Relaxed crystal structures

Pd3Bi2Se2 (C2/m), relaxed in r2SCAN:
{"group": "C2/m", "cell": {"a": 11.885, "b": 8.524, "c": 8.479, "beta": 133.38}, "sites": [["Pd", "4e", 0.25, 0.25, 0], ["Pd", "4g", 0, 0.2146, 0], ["Pd", "4i", 0.4705, 0, 0.6888], ["Bi", "4i", 0.2502, 0, 0.2365], ["Bi", "4i", 0.2976, 0, 0.8153], ["Se", "8j", 0.0296, 0.211, 0.3176]]}

BaPdBi2 (P4/nmm), relaxed in r2SCAN:
{"group": "P4/nmm", "origin": 2, "cell": {"a": 4.769, "c": 11.289}, "sites": [["Ba", "2c", 0.25, 0.25, 0.251], ["Pd", "2a", 0.75, 0.25, 0], ["Bi", "2b", 0.75, 0.25, 0.5], ["Bi", "2c", 0.25, 0.25, 0.8803]]}

BaPdBi2 (Cmcm), relaxed in r2SCAN:
{"group": "Cmcm", "cell": {"a": 5.053, "b": 19.186, "c": 5.14}, "sites": [["Ba", "4c", 0, 0.1073, 0.25], ["Pd", "4c", 0, 0.3122, 0.25], ["Bi", "4c", 0, 0.4549, 0.25], ["Bi", "4c", 0, 0.7485, 0.25]]}

KBaPd4Bi4 (P4mm), relaxed in r2SCAN:
{"group": "P4mm", "cell": {"a": 4.931, "c": 10.834}, "sites": [["Ba", "1a", 0, 0, 0.238], ["K", "1b", 0.5, 0.5, 0.7509], ["Pd", "2c", 0.5, 0, -0.0073], ["Pd", "1b", 0.5, 0.5, 0.3666], ["Pd", "1a", 0, 0, 0.6163], ["Bi", "2c", 0.5, 0, 0.4957], ["Bi", "1b", 0.5, 0.5, 0.1099], ["Bi", "1a", 0, 0, 0.8739]]}

BaPd2BiSb (P4/nmm), relaxed in r2SCAN:
{"group": "P4/nmm", "origin": 2, "cell": {"a": 4.823, "c": 10.947}, "sites": [["Ba", "2c", 0.25, 0.25, 0.2379], ["Pd", "2a", 0.75, 0.25, 0], ["Pd", "2c", 0.25, 0.25, 0.6377], ["Bi", "2b", 0.75, 0.25, 0.5], ["Sb", "2c", 0.25, 0.25, 0.8825]]}

RaPd2Bi2 (P4/nmm), relaxed in r2SCAN:
{"group": "P4/nmm", "origin": 2, "cell": {"a": 4.97, "c": 11.074}, "sites": [["Ra", "2c", 0.25, 0.25, 0.241], ["Pd", "2a", 0.75, 0.25, 0], ["Pd", "2c", 0.25, 0.25, 0.6235], ["Bi", "2b", 0.75, 0.25, 0.5], ["Bi", "2c", 0.25, 0.25, 0.8801]]}

BaPd2Bi2 (P4/nmm), relaxed in PBEsol:
{"group": "P4/nmm", "origin": 2, "cell": {"a": 4.863, "c": 10.856}, "sites": [["Ba", "2c", 0.25, 0.25, 0.2405], ["Pd", "2a", 0.75, 0.25, 0], ["Pd", "2c", 0.25, 0.25, 0.626], ["Bi", "2b", 0.75, 0.25, 0.5], ["Bi", "2c", 0.25, 0.25, 0.8779]]}
